Relaxed structures from a DFT study of the coincidence interface of C54 TiSi2(001) with N-terminated TiN(111)

They can include metastable forms and reference structures, such as a clean host or a free molecule. Learned potentials proposed many of the starting structures, and made any amorphous part.

A slab (N76Si52Ti83), relaxed in r2SCAN with the first 38 atoms held:
211
Lattice="11.873 4.1324 0 2.3153 12.3972 0 0 0 28.3006" pbc="T T F"
Ti 1.499 0.725 21.079
Ti 5.995 2.9 21.079
Ti 3.114 3.117 21.079
Ti 10.491 5.075 21.079
Ti 7.61 5.292 21.079
Ti 4.729 5.51 21.079
Ti 1.849 5.727 21.079
Ti 12.106 7.467 21.079
Ti 9.226 7.685 21.079
Ti 6.345 7.902 21.079
Ti 3.464 8.12 21.079
Ti 10.841 10.077 21.079
Ti 7.96 10.295 21.079
Ti 5.079 10.512 21.079
Ti 2.199 10.73 21.079
Ti 12.456 12.47 21.079
Ti 9.576 12.687 21.079
Ti 6.695 12.905 21.079
Ti 11.191 15.08 21.079
N 0 0 22.301
N 4.496 2.175 22.301
N 1.615 2.392 22.301
N 8.992 4.35 22.301
N 6.111 4.567 22.301
N 3.231 4.785 22.301
N 10.608 6.742 22.301
N 7.727 6.96 22.301
N 4.846 7.177 22.301
N 1.965 7.395 22.301
N 12.223 9.135 22.301
N 9.342 9.352 22.301
N 6.461 9.57 22.301
N 3.581 9.787 22.301
N 10.958 11.745 22.301
N 8.077 11.962 22.301
N 5.196 12.18 22.301
N 12.573 14.137 22.301
N 9.692 14.355 22.301
Ti 0.357 0.923 7.033
Si 3.004 2.154 7.048
Si 5.276 3.578 6.999
Si 5.5 6.252 7.015
Si 7.671 7.673 7.005
Si 12.125 7.818 7.04
Si 2.576 7.873 7.03
Ti 5.133 9.108 7.022
Si 12.47 10.423 7.038
Si 2.638 10.557 7.019
Si 4.894 11.912 6.969
Ti 7.711 4.939 7.077
Ti 2.867 4.983 7.055
Si 9.913 6.51 7.07
Ti 9.957 9.199 7.056
Si 7.665 10.402 7.083
Si 9.731 11.941 7.111
Ti 7.516 13.22 7.054
Ti 12.19 13.208 7.068
Si 9.894 14.648 7.07
Si 12.329 15.862 7.119
Ti 4.025 7.059 8.989
Ti 1.661 2.978 9.052
Si 4.108 4.304 9.133
Si 6.422 8.426 9.086
Si 3.912 9.796 9.116
Ti 6.288 11.215 9.068
Ti 11.099 11.194 9.139
Si 3.95 12.606 9.116
Si 4.005 1.537 9.197
Ti 6.402 2.922 9.222
Si 8.835 4.266 9.238
Si 1.612 5.643 9.186
Si 6.383 5.596 9.219
Si 11.115 5.681 9.23
Si 1.604 8.452 9.208
Si 11.156 8.481 9.24
Si 8.716 9.805 9.199
Ti 8.761 7.041 9.29
Si 8.738 12.632 9.265
Si 11.026 13.894 9.253
Ti 13.47 15.274 9.347
Si 1.67 1.644 11.124
Si 3.885 5.68 11.177
Si 6.307 9.808 11.183
Ti 4.009 2.978 11.308
Ti 1.626 6.998 11.311
Ti 6.279 7.089 11.283
Si 3.946 8.412 11.251
Si 8.44 8.505 11.316
Ti 4.034 11.169 11.262
Si 11.332 4.36 11.391
Si 8.813 5.532 11.441
Ti 11.11 7.109 11.39
Si 11.303 9.842 11.351
Ti 8.647 11.156 11.375
Si 11.088 12.53 11.371
Si 6.367 12.62 11.404
Ti 11.118 15.292 11.399
Si 1.623 4.274 11.46
Si 6.439 4.312 11.458
Si 8.644 13.921 11.454
Si 13.617 13.8 11.553
Si 9.675 9.361 13.044
Si 7.921 6.914 13.126
Ti 1.604 0.62 13.348
Si 5.841 11.057 13.284
Si 5.632 8.187 13.401
Ti 4.963 5.526 13.462
Si 2.812 10.716 13.487
Ti 10.368 5.105 13.584
Si 9.398 11.925 13.596
Ti 12.428 12.551 13.606
Ti 6.015 2.893 13.655
Si 3.199 3.157 13.663
Si 1.77 5.828 13.674
Si 12.065 7.491 13.72
Si 11.175 15.12 13.876
N 6.22 9.589 14.36
N 1.658 2.499 14.504
N 3.156 4.818 14.482
N 2.326 12.255 14.538
N 12.344 9.057 14.629
N 4.433 2.291 14.749
N 4.887 7.205 14.682
N 1.872 7.308 14.727
N 10.851 11.816 14.651
N 5.273 12.147 14.671
N 9.01 4.269 14.808
N 6.102 4.561 14.755
N 10.761 6.738 14.757
N 7.786 6.973 14.821
N 9.405 9.326 14.77
N 3.462 9.804 14.808
N 8.166 11.982 14.83
N 12.449 14.175 14.801
N 9.753 14.423 14.777
Ti 3.328 6.5 15.949
Ti 7.892 8.641 15.923
Ti 4.89 8.868 15.937
Ti 6.615 11.267 15.928
Ti 3.061 1.415 15.953
Ti 7.469 3.714 16.03
Ti 12.05 5.715 15.999
Ti 9.16 6.01 15.97
Ti 6.253 6.222 15.969
Ti 10.729 8.383 15.991
Ti 2.031 9.029 15.97
Ti 12.251 10.779 16.001
Ti 9.48 11 16.042
Ti 3.7 11.463 15.992
Ti 8.179 13.652 15.965
Ti 12.763 15.79 16.036
Ti 4.615 3.891 16.067
Ti 1.757 4.069 16.074
Ti 11 13.417 16.075
N 1.541 0.717 17.229
N 5.99 2.92 17.241
N 3.12 3.105 17.234
N 10.524 5.076 17.233
N 7.635 5.329 17.242
N 4.722 5.556 17.217
N 1.838 5.73 17.211
N 12.136 7.447 17.217
N 9.233 7.694 17.195
N 6.343 7.93 17.168
N 3.447 8.125 17.198
N 7.947 10.287 17.201
N 5.089 10.502 17.187
N 2.207 10.702 17.247
N 12.422 12.457 17.23
N 6.7 12.896 17.202
N 10.834 10.047 17.253
N 9.546 12.7 17.265
N 11.191 15.097 17.265
Ti 7.729 6.976 18.443
Ti 4.848 7.179 18.446
Ti 1.963 7.376 18.443
Ti 5.19 12.169 18.449
Ti 0.014 0.004 18.484
Ti 4.482 2.184 18.467
Ti 1.631 2.386 18.462
Ti 9.006 4.363 18.477
Ti 6.104 4.589 18.485
Ti 3.235 4.795 18.474
Ti 10.63 6.749 18.467
Ti 12.224 9.142 18.476
Ti 9.344 9.362 18.459
Ti 6.462 9.573 18.465
Ti 3.572 9.777 18.453
Ti 10.957 11.733 18.494
Ti 8.071 11.957 18.45
Ti 12.576 14.122 18.493
Ti 9.674 14.358 18.504
N 3.004 1.441 19.679
N 7.496 3.637 19.679
N 4.614 3.848 19.676
N 1.737 4.058 19.672
N 11.993 5.794 19.674
N 9.113 6.026 19.669
N 6.231 6.25 19.669
N 3.348 6.459 19.672
N 10.726 8.404 19.677
N 7.835 8.63 19.658
N 4.966 8.847 19.657
N 2.08 9.058 19.677
N 12.336 10.798 19.681
N 9.449 11.017 19.681
N 6.575 11.227 19.665
N 3.704 11.445 19.671
N 11.066 13.416 19.683
N 8.19 13.634 19.684
N 12.694 15.801 19.677

A slab (N76Si66Ti90), relaxed in r2SCAN with the first 38 atoms held:
232
Lattice="11.873 4.1324 0 2.3153 12.3972 0 0 0 28.3006" pbc="T T F"
Ti 2.997 1.45 21.079
Ti 7.494 3.625 21.079
Ti 4.613 3.842 21.079
Ti 1.732 4.06 21.079
Ti 11.99 5.8 21.079
Ti 9.109 6.017 21.079
Ti 6.228 6.235 21.079
Ti 3.347 6.452 21.079
Ti 10.724 8.41 21.079
Ti 7.843 8.627 21.079
Ti 4.963 8.845 21.079
Ti 2.082 9.062 21.079
Ti 12.34 10.802 21.079
Ti 9.459 11.02 21.079
Ti 6.578 11.237 21.079
Ti 3.697 11.455 21.079
Ti 11.074 13.412 21.079
Ti 8.193 13.63 21.079
Ti 12.69 15.805 21.079
N 0 0 22.301
N 4.496 2.175 22.301
N 1.615 2.392 22.301
N 8.992 4.35 22.301
N 6.111 4.567 22.301
N 3.231 4.785 22.301
N 10.608 6.742 22.301
N 7.727 6.96 22.301
N 4.846 7.177 22.301
N 1.965 7.395 22.301
N 12.223 9.135 22.301
N 9.342 9.352 22.301
N 6.461 9.57 22.301
N 3.581 9.787 22.301
N 10.958 11.745 22.301
N 8.077 11.962 22.301
N 5.196 12.18 22.301
N 12.573 14.137 22.301
N 9.692 14.355 22.301
Si 6.14 2.64 4.884
Si 1.353 2.715 4.851
Si 3.763 3.802 4.891
Si 8.278 4.137 4.939
Ti 1.548 5.41 4.872
Ti 6.033 5.397 4.915
Ti 10.815 5.414 4.931
Si 8.417 6.8 4.881
Si 3.82 6.999 4.887
Si 6.233 8.084 4.87
Si 11.037 8.135 4.889
Ti 8.655 9.508 4.948
Si 6.412 10.749 4.942
Si 11.169 10.822 4.907
Si 13.349 12.289 4.85
Si 3.504 12.44 4.925
Si 8.331 12.39 4.932
Ti 6.023 13.551 4.942
Si 13.466 14.932 4.92
Ti 3.901 9.638 4.961
Ti 10.885 13.681 4.955
Ti 4.959 11.603 6.948
Ti 9.766 11.607 6.95
Ti 12.025 15.713 6.943
Si 2.536 1.941 7.02
Si 2.68 4.746 7.024
Si 9.648 6.111 7.032
Si 5.065 8.837 7.047
Si 12.139 10.172 7.032
Si 12.169 12.974 6.996
Si 9.62 14.353 7.038
Si 0.197 0.611 7.082
Ti 4.972 3.338 7.088
Si 7.327 4.765 7.081
Si 4.9 6.091 7.066
Ti 12.111 7.442 7.094
Ti 2.621 7.491 7.076
Ti 7.364 7.49 7.103
Si 9.823 8.829 7.059
Si 2.58 10.208 7.081
Si 7.398 10.198 7.094
Si 7.343 13.008 7.081
Ti 2.63 3.317 9.121
Si 9.756 4.723 9.091
Ti 12.105 11.603 9.143
Si 4.913 1.927 9.236
Ti 7.36 3.312 9.195
Si 5.009 4.764 9.234
Si 2.547 6.074 9.218
Si 7.267 6.068 9.211
Ti 4.924 7.502 9.228
Ti 9.717 7.458 9.234
Si 2.646 8.887 9.23
Si 12.115 8.868 9.179
Si 4.949 10.22 9.156
Si 9.698 10.222 9.163
Ti 2.591 11.606 9.204
Ti 7.323 11.619 9.208
Si 4.988 12.984 9.187
Si 9.784 12.955 9.181
Si 12.035 14.32 9.169
Si 12.083 6.066 9.274
Si 7.362 8.874 9.259
Si 1.415 4.008 11.178
Si 10.793 4.002 11.214
Ti 8.539 5.378 11.237
Si 6.037 3.772 11.335
Si 1.451 6.85 11.293
Si 6.19 6.963 11.299
Ti 10.937 9.481 11.33
Si 3.918 10.885 11.295
Si 8.529 10.882 11.259
Ti 8.575 13.624 11.3
Ti 1.498 1.291 11.427
Si 3.736 2.772 11.406
Ti 3.796 5.479 11.399
Si 10.971 6.797 11.407
Si 8.554 8.278 11.384
Ti 6.152 9.609 11.432
Si 10.926 12.155 11.362
Si 6.169 12.399 11.433
Ti 13.32 13.723 11.358
Si 10.95 15.004 11.414
Si 3.687 8.218 11.512
Si 5.73 5.34 13.025
Si 7.822 6.798 13.134
Si 2.725 11.889 13.061
Ti 10.308 5.206 13.405
Ti 9.627 10.965 13.498
Ti 7.599 3.664 13.59
Ti 1.791 4.063 13.607
Ti 11.149 13.399 13.559
Si 2.886 1.364 13.693
Si 3.415 6.427 13.746
Si 4.967 8.867 13.744
Si 6.478 11.171 13.685
Si 8.14 13.608 13.702
Si 10.705 8.44 13.754
Si 2.063 9.052 13.759
N 7.96 11.924 14.533
N 4.441 1.98 14.565
N 6.114 4.632 14.648
N 10.597 6.847 14.63
N 2.12 7.429 14.611
N 3.572 9.664 14.638
N 1.744 2.355 14.696
N 11.829 4.126 14.691
N 9.027 4.353 14.75
N 4.78 7.291 14.665
N 12.191 9.034 14.682
N 9.435 9.337 14.729
N 6.324 9.653 14.704
N 10.936 11.764 14.735
N 5.275 12.178 14.654
N 9.6 14.3 14.666
N 3.203 4.915 14.761
N 7.702 7.019 14.823
N 12.658 14.024 14.767
Ti 11.212 15.058 15.947
Ti 1.485 0.732 15.975
Ti 5.998 2.934 15.957
Ti 3.17 3.162 15.977
Ti 10.461 5.059 16.02
Ti 7.611 5.309 15.975
Ti 4.761 5.489 15.989
Ti 1.78 5.748 15.996
Ti 12.153 7.394 15.973
Ti 9.215 7.718 15.979
Ti 6.352 7.904 16.003
Ti 10.903 10.096 15.988
Ti 7.994 10.252 15.977
Ti 4.993 10.558 16.049
Ti 2.16 10.729 15.989
Ti 12.404 12.401 16.001
Ti 9.578 12.69 16.013
Ti 3.455 8.128 16.113
Ti 6.683 12.879 16.082
N 3 1.459 17.213
N 7.496 3.616 17.193
N 4.635 3.854 17.222
N 1.75 4.056 17.198
N 11.991 5.785 17.223
N 9.115 6.024 17.22
N 6.227 6.252 17.216
N 3.344 6.442 17.232
N 10.745 8.395 17.21
N 7.84 8.627 17.214
N 4.956 8.864 17.239
N 2.062 9.061 17.244
N 9.452 11.011 17.212
N 6.574 11.215 17.218
N 3.662 11.467 17.235
N 11.066 13.402 17.219
N 8.194 13.639 17.225
N 12.68 15.797 17.224
N 12.342 10.793 17.272
Ti 6.455 9.575 18.45
Ti 4.494 2.183 18.453
Ti 1.637 2.384 18.46
Ti 8.981 4.341 18.472
Ti 6.109 4.581 18.462
Ti 3.235 4.79 18.46
Ti 10.62 6.737 18.474
Ti 7.735 6.967 18.451
Ti 4.855 7.19 18.486
Ti 1.955 7.391 18.485
Ti 12.228 9.125 18.466
Ti 9.329 9.347 18.465
Ti 3.587 9.79 18.493
Ti 10.951 11.721 18.471
Ti 8.057 11.961 18.482
Ti 5.193 12.177 18.472
Ti 2.333 12.397 18.454
Ti 12.575 14.131 18.472
Ti 9.674 14.347 18.463
N 1.497 0.729 19.678
N 6 2.905 19.667
N 3.118 3.12 19.675
N 10.481 5.075 19.666
N 7.614 5.29 19.665
N 4.735 5.511 19.676
N 1.854 5.721 19.679
N 12.11 7.46 19.671
N 9.234 7.685 19.671
N 6.348 7.902 19.679
N 3.463 8.12 19.681
N 10.842 10.068 19.677
N 7.97 10.295 19.673
N 5.076 10.518 19.685
N 2.184 10.73 19.679
N 12.448 12.469 19.681
N 9.571 12.686 19.672
N 6.698 12.907 19.672
N 11.185 15.08 19.671

A slab (N76Si66Ti90), relaxed in r2SCAN with the first 38 atoms held:
232
Lattice="11.873 4.1324 0 2.3153 12.3972 0 0 0 28.3006" pbc="T T F"
Ti 2.997 1.45 21.079
Ti 7.494 3.625 21.079
Ti 4.613 3.842 21.079
Ti 1.732 4.06 21.079
Ti 11.99 5.8 21.079
Ti 9.109 6.017 21.079
Ti 6.228 6.235 21.079
Ti 3.347 6.452 21.079
Ti 10.724 8.41 21.079
Ti 7.843 8.627 21.079
Ti 4.963 8.845 21.079
Ti 2.082 9.062 21.079
Ti 12.34 10.802 21.079
Ti 9.459 11.02 21.079
Ti 6.578 11.237 21.079
Ti 3.697 11.455 21.079
Ti 11.074 13.412 21.079
Ti 8.193 13.63 21.079
Ti 12.69 15.805 21.079
N 0 0 22.301
N 4.496 2.175 22.301
N 1.615 2.392 22.301
N 8.992 4.35 22.301
N 6.111 4.567 22.301
N 3.231 4.785 22.301
N 10.608 6.742 22.301
N 7.727 6.96 22.301
N 4.846 7.177 22.301
N 1.965 7.395 22.301
N 12.223 9.135 22.301
N 9.342 9.352 22.301
N 6.461 9.57 22.301
N 3.581 9.787 22.301
N 10.958 11.745 22.301
N 8.077 11.962 22.301
N 5.196 12.18 22.301
N 12.573 14.137 22.301
N 9.692 14.355 22.301
Si 6.111 2.532 4.896
Si 1.33 2.605 4.851
Si 3.74 3.694 4.913
Si 8.247 4.025 4.947
Ti 1.529 5.3 4.889
Ti 6.005 5.287 4.934
Ti 10.789 5.305 4.934
Si 8.392 6.684 4.898
Si 3.789 6.89 4.9
Si 6.198 7.973 4.899
Si 11.015 8.031 4.885
Ti 8.626 9.396 4.947
Si 6.386 10.644 4.948
Si 11.147 10.71 4.911
Si 13.328 12.174 4.855
Si 3.483 12.326 4.929
Si 8.307 12.284 4.934
Ti 5.999 13.444 4.948
Si 13.44 14.816 4.922
Ti 3.88 9.524 4.965
Ti 10.856 13.566 4.961
Ti 12.001 15.606 6.944
Si 2.513 1.841 7.024
Si 2.654 4.634 7.049
Si 9.623 5.979 7.05
Si 12.107 10.064 7.043
Ti 4.931 11.489 6.961
Ti 9.739 11.498 6.95
Si 12.14 12.863 7.004
Si 9.598 14.245 7.046
Si 0.172 0.505 7.077
Ti 4.95 3.229 7.107
Si 7.308 4.654 7.096
Si 4.875 5.986 7.085
Ti 12.084 7.336 7.09
Ti 2.594 7.375 7.086
Ti 7.34 7.373 7.12
Si 5.037 8.738 7.074
Si 9.797 8.716 7.06
Si 2.555 10.093 7.076
Si 7.37 10.081 7.093
Si 7.316 12.897 7.085
Ti 2.608 3.202 9.144
Si 9.77 4.576 9.145
Si 4.897 1.808 9.246
Ti 7.334 3.203 9.211
Si 4.996 4.658 9.25
Si 2.527 5.965 9.244
Si 7.255 5.957 9.239
Ti 9.688 7.346 9.231
Ti 4.907 7.395 9.249
Si 2.627 8.776 9.223
Si 12.083 8.756 9.178
Si 4.891 10.131 9.209
Si 9.672 10.116 9.165
Ti 2.575 11.492 9.192
Ti 7.301 11.499 9.198
Ti 12.086 11.494 9.159
Si 9.758 12.843 9.186
Si 4.951 12.876 9.177
Si 12.01 14.225 9.156
Si 12.045 5.967 9.252
Si 7.338 8.77 9.264
Si 1.381 3.935 11.18
Si 10.933 3.852 11.278
Ti 8.545 5.288 11.258
Si 1.426 6.715 11.331
Si 6.196 6.903 11.326
Ti 10.908 9.389 11.33
Si 8.504 10.776 11.268
Si 6.139 12.276 11.337
Ti 8.556 13.517 11.303
Ti 13.239 13.525 11.31
Ti 1.454 1.222 11.384
Si 6.009 3.662 11.356
Ti 3.794 5.386 11.41
Si 10.942 6.678 11.394
Si 8.546 8.185 11.381
Ti 6.12 9.524 11.422
Si 3.726 10.768 11.408
Si 10.885 12.064 11.366
Si 10.959 14.939 11.414
Si 3.691 2.708 11.457
Si 3.65 8.119 11.51
Si 5.724 5.266 13.019
Si 7.863 6.724 13.144
Ti 10.441 5.096 13.404
Si 3.461 12.111 13.387
Ti 9.606 10.956 13.506
Ti 11.151 13.368 13.54
Si 2.898 1.528 13.627
Ti 7.65 3.656 13.589
Ti 1.764 4.121 13.602
Si 6.501 11.125 13.611
Si 3.421 6.421 13.74
Si 4.96 8.843 13.733
Si 2.043 9.028 13.747
Si 8.146 13.604 13.703
Si 10.695 8.419 13.757
N 5.129 12.165 14.43
N 7.906 11.916 14.524
N 4.434 1.975 14.558
N 6.129 4.619 14.646
N 10.609 6.822 14.62
N 2.121 7.42 14.617
N 3.56 9.668 14.603
N 1.755 2.406 14.706
N 4.777 7.285 14.666
N 12.175 9.05 14.703
N 9.427 9.327 14.728
N 6.307 9.657 14.688
N 10.927 11.753 14.736
N 2.345 12.398 14.699
N 9.598 14.288 14.662
N 9.065 4.342 14.753
N 3.205 4.921 14.766
N 7.705 7.003 14.816
N 12.66 14.023 14.761
Ti 11.219 15.049 15.947
Ti 1.493 0.775 16.026
Ti 6.005 2.937 15.958
Ti 3.171 3.185 15.991
Ti 10.472 5.066 16.024
Ti 7.624 5.297 15.972
Ti 4.765 5.493 15.988
Ti 1.783 5.757 16.003
Ti 12.154 7.408 15.975
Ti 9.218 7.707 15.972
Ti 6.356 7.897 15.994
Ti 10.897 10.093 15.987
Ti 7.982 10.249 15.975
Ti 2.164 10.723 15.988
Ti 12.398 12.401 15.998
Ti 9.573 12.683 16.013
Ti 3.453 8.132 16.107
Ti 4.993 10.527 16.062
Ti 6.677 12.882 16.07
N 3.006 1.47 17.222
N 7.499 3.611 17.192
N 4.643 3.858 17.223
N 1.751 4.065 17.205
N 11.993 5.794 17.237
N 9.12 6.021 17.22
N 6.235 6.249 17.213
N 3.348 6.446 17.233
N 10.742 8.395 17.213
N 7.84 8.622 17.209
N 4.959 8.86 17.239
N 2.06 9.061 17.241
N 9.445 11.007 17.21
N 6.568 11.216 17.209
N 3.664 11.471 17.233
N 11.061 13.397 17.217
N 8.173 13.628 17.213
N 12.685 15.796 17.222
N 12.337 10.795 17.272
Ti 6.453 9.579 18.444
Ti 4.49 2.182 18.45
Ti 1.639 2.388 18.467
Ti 8.982 4.337 18.469
Ti 6.111 4.579 18.462
Ti 3.241 4.79 18.464
Ti 10.624 6.736 18.474
Ti 7.736 6.967 18.452
Ti 4.856 7.196 18.483
Ti 1.957 7.393 18.485
Ti 12.228 9.127 18.47
Ti 9.326 9.347 18.463
Ti 3.588 9.793 18.492
Ti 10.946 11.723 18.472
Ti 8.049 11.959 18.477
Ti 5.194 12.177 18.472
Ti 2.336 12.396 18.46
Ti 12.574 14.131 18.47
Ti 9.668 14.344 18.459
N 1.498 0.73 19.681
N 6.001 2.905 19.666
N 3.121 3.125 19.68
N 10.481 5.073 19.668
N 7.617 5.29 19.665
N 4.738 5.514 19.676
N 1.853 5.724 19.679
N 12.11 7.463 19.675
N 9.234 7.684 19.671
N 6.35 7.901 19.675
N 3.463 8.12 19.68
N 10.841 10.068 19.677
N 7.968 10.294 19.671
N 5.076 10.518 19.684
N 2.183 10.729 19.679
N 12.446 12.469 19.679
N 9.568 12.684 19.67
N 6.697 12.907 19.672
N 11.181 15.076 19.668

A periodic cell (N76Si80Ti97), relaxed in r2SCAN with the first 59 atoms held:
253
Lattice="11.873 4.1324 0 2.3153 12.3972 0 0.2345 0.0124 21.0248" pbc="T T T"
Si 6.384 12.348 0.488
Si 3.893 8.52 0.584
Ti 8.843 11.004 0.603
Ti 3.92 11.207 0.567
Si 8.735 5.501 0.737
Si 1.604 1.84 0.815
Ti 4.077 2.898 0.788
Si 6.392 4.281 0.845
Si 4.018 5.734 0.787
Ti 6.509 6.998 0.76
Ti 11.197 7.108 0.809
Si 8.902 8.342 0.819
Si 6.301 9.82 0.834
Si 8.77 14.175 0.829
Ti 11.041 15.262 0.75
Si 11.41 4.544 0.891
Si 11.326 9.66 0.922
Si 11.127 12.054 0.883
Si 12.97 13.608 0.884
Si 1.762 4.226 1.02
Ti 1.6 7.007 0.962
Ti 5.11 10.427 18.942
Ti 6.681 12.847 18.909
Ti 1.513 0.639 18.983
Ti 5.979 2.877 19.002
Ti 3.102 3.053 19.031
Ti 10.534 5.026 19.027
Ti 7.616 5.262 18.975
Ti 4.733 5.464 19.01
Ti 12.098 7.407 19.01
Ti 9.21 7.651 18.978
Ti 6.356 7.856 18.966
Ti 3.435 8.077 18.966
Ti 10.799 10.035 19.04
Ti 7.928 10.238 19.01
Ti 9.538 12.677 19.043
Ti 11.206 15.053 19.028
Ti 1.791 5.681 19.077
Ti 2.23 10.663 19.069
Ti 12.423 12.433 19.076
N 4.486 2.087 20.051
N 1.609 2.26 20.107
N 10.602 6.675 20.075
N 7.726 6.929 20.057
N 1.984 7.333 20.089
N 6.452 9.472 20.129
N 6.113 4.529 20.167
N 3.703 9.65 20.242
N 10.833 11.763 20.212
N 7.948 11.984 20.23
N 5.291 12.108 20.164
N 9.711 14.342 20.22
N 9.004 4.4 20.288
N 12.093 9.033 20.317
N 9.258 9.31 20.276
N 12.606 14.183 20.328
N 14.264 16.41 20.267
N 4.814 7.095 20.649
N 3.217 4.712 20.681
Ti 2.793 9.056 2.827
Si 7.552 11.795 2.837
Ti 5.244 13.241 2.808
Ti 9.981 4.94 2.915
Ti 5.228 4.982 2.918
Si 5.195 7.701 2.926
Ti 7.584 9.058 2.87
Si 5.21 10.566 2.899
Si 2.767 11.768 2.911
Ti 9.935 13.188 2.866
Si 5.272 2.238 3.003
Si 0.55 2.258 3.046
Si 7.559 3.535 2.985
Si 2.887 3.577 3.025
Si 2.917 6.33 2.995
Si 7.679 6.36 2.992
Si 9.948 7.64 3.028
Si 9.972 10.424 2.972
Si 12.341 14.665 2.97
Ti 12.396 9.079 3.079
Si 12.28 11.756 3.132
Ti 5.213 9.106 5.02
Si 7.627 10.482 5.013
Si 5.148 11.839 5.002
Ti 7.575 13.188 5.048
Ti 0.482 0.792 5.085
Si 2.895 2.171 5.071
Si 5.217 3.56 5.081
Si 9.951 3.56 5.13
Ti 7.62 4.94 5.118
Ti 2.857 4.963 5.123
Si 10.029 6.325 5.127
Si 5.281 6.372 5.074
Si 2.802 7.718 5.073
Si 7.599 7.683 5.086
Ti 9.992 9.069 5.13
Si 2.871 10.47 5.064
Si 9.915 11.806 5.074
Ti 12.324 13.236 5.125
Si 9.994 14.59 5.078
Si 12.317 7.657 5.159
Si 12.389 10.474 5.188
Ti 6.386 11.182 7.144
Si 4.064 1.499 7.198
Ti 1.71 2.902 7.237
Ti 6.437 2.889 7.211
Si 4.106 4.282 7.206
Si 6.373 5.589 7.246
Ti 4.036 7.046 7.212
Si 6.441 8.42 7.152
Si 3.988 9.736 7.171
Si 8.734 9.791 7.19
Si 4.062 12.563 7.167
Si 8.847 4.243 7.253
Si 1.64 5.595 7.284
Si 11.194 5.608 7.295
Ti 8.802 6.996 7.276
Si 1.701 8.413 7.267
Si 11.18 8.418 7.309
Ti 11.125 11.152 7.256
Si 8.798 12.585 7.252
Si 11.081 13.85 7.282
Ti 13.529 15.261 7.27
Si 6.392 9.768 9.215
Si 1.77 1.491 9.258
Ti 4.054 2.919 9.338
Si 3.935 5.591 9.264
Ti 6.357 7.032 9.304
Si 8.511 8.465 9.303
Ti 4.089 11.131 9.26
Si 11.344 4.249 9.441
Si 8.834 5.497 9.444
Ti 1.681 6.97 9.39
Ti 11.156 7.036 9.439
Si 4.106 8.386 9.441
Si 11.358 9.772 9.409
Ti 8.717 11.109 9.384
Si 11.113 12.516 9.424
Si 6.438 12.563 9.395
Si 8.704 13.9 9.432
Ti 11.116 15.256 9.426
Si 1.651 4.216 9.537
Si 6.474 4.277 9.471
Si 13.379 13.845 9.472
Si 9.701 9.305 11.076
Si 3.209 9.77 11.142
Si 7.989 6.892 11.157
Si 5.839 11.001 11.305
Si 5.643 8.101 11.436
Ti 4.979 5.453 11.521
Ti 3.742 12.828 11.486
Si 9.427 11.869 11.634
Ti 12.442 12.52 11.646
Ti 6.028 2.832 11.675
Si 3.195 3.095 11.698
Ti 10.398 5.044 11.652
Si 1.774 5.774 11.722
Si 12.086 7.425 11.772
Si 11.19 15.074 11.906
N 6.231 9.517 12.391
N 1.664 2.424 12.545
N 3.165 4.752 12.537
N 4.9 7.129 12.728
N 12.354 9.005 12.678
N 10.86 11.763 12.712
N 5.215 12.064 12.687
N 4.432 2.223 12.772
N 11.843 4.124 12.772
N 6.117 4.492 12.802
N 10.752 6.716 12.81
N 1.882 7.253 12.783
N 9.41 9.283 12.802
N 3.473 9.685 12.849
N 8.166 11.927 12.847
N 12.449 14.135 12.843
N 9.756 14.366 12.816
N 9.003 4.224 12.852
N 7.792 6.918 12.854
Ti 7.88 8.601 13.939
Ti 6.605 11.204 13.932
Ti 3.057 1.353 13.965
Ti 9.164 5.976 14.004
Ti 6.26 6.159 14.004
Ti 3.321 6.451 13.981
Ti 10.721 8.348 14.029
Ti 4.916 8.794 13.993
Ti 2.018 8.983 14.005
Ti 12.247 10.752 14.04
Ti 3.658 11.391 13.965
Ti 8.171 13.591 13.979
Ti 7.484 3.653 14.066
Ti 4.615 3.833 14.099
Ti 1.756 4.029 14.126
Ti 12.031 5.723 14.089
Ti 9.481 10.952 14.078
Ti 10.991 13.377 14.116
Ti 12.764 15.744 14.061
N 1.527 0.659 15.244
N 9.223 7.649 15.238
N 6.344 7.862 15.206
N 3.435 8.06 15.244
N 7.939 10.234 15.224
N 5.071 10.447 15.2
N 6.693 12.847 15.225
N 5.993 2.864 15.267
N 3.114 3.052 15.262
N 10.527 5.031 15.276
N 7.643 5.268 15.284
N 4.722 5.491 15.253
N 1.84 5.685 15.264
N 12.129 7.429 15.272
N 10.832 10.013 15.306
N 2.203 10.647 15.279
N 12.419 12.4 15.286
N 9.55 12.643 15.305
N 11.202 15.041 15.317
Ti 5.177 12.101 16.441
Ti 4.483 2.159 16.488
Ti 1.628 2.35 16.509
Ti 9.022 4.305 16.519
Ti 6.111 4.53 16.546
Ti 3.241 4.747 16.531
Ti 10.635 6.704 16.514
Ti 7.714 6.919 16.466
Ti 4.846 7.108 16.475
Ti 1.956 7.304 16.541
Ti 12.221 9.086 16.531
Ti 9.333 9.316 16.493
Ti 6.452 9.509 16.479
Ti 3.575 9.717 16.487
Ti 8.064 11.903 16.455
Ti 9.687 14.319 16.537
Ti 14.197 16.46 16.54
Ti 10.955 11.688 16.581
Ti 12.579 14.064 16.551
N 2.995 1.402 17.719
N 7.824 8.578 17.721
N 4.961 8.769 17.708
N 6.575 11.17 17.688
N 8.183 13.593 17.727
N 7.51 3.581 17.765
N 4.6 3.81 17.771
N 1.735 4.018 17.778
N 12.008 5.738 17.754
N 9.126 5.975 17.753
N 6.211 6.185 17.752
N 3.336 6.39 17.79
N 10.72 8.384 17.764
N 2.073 8.993 17.783
N 12.327 10.75 17.816
N 9.425 10.985 17.788
N 3.709 11.372 17.755
N 11.058 13.376 17.798
N 12.713 15.738 17.791
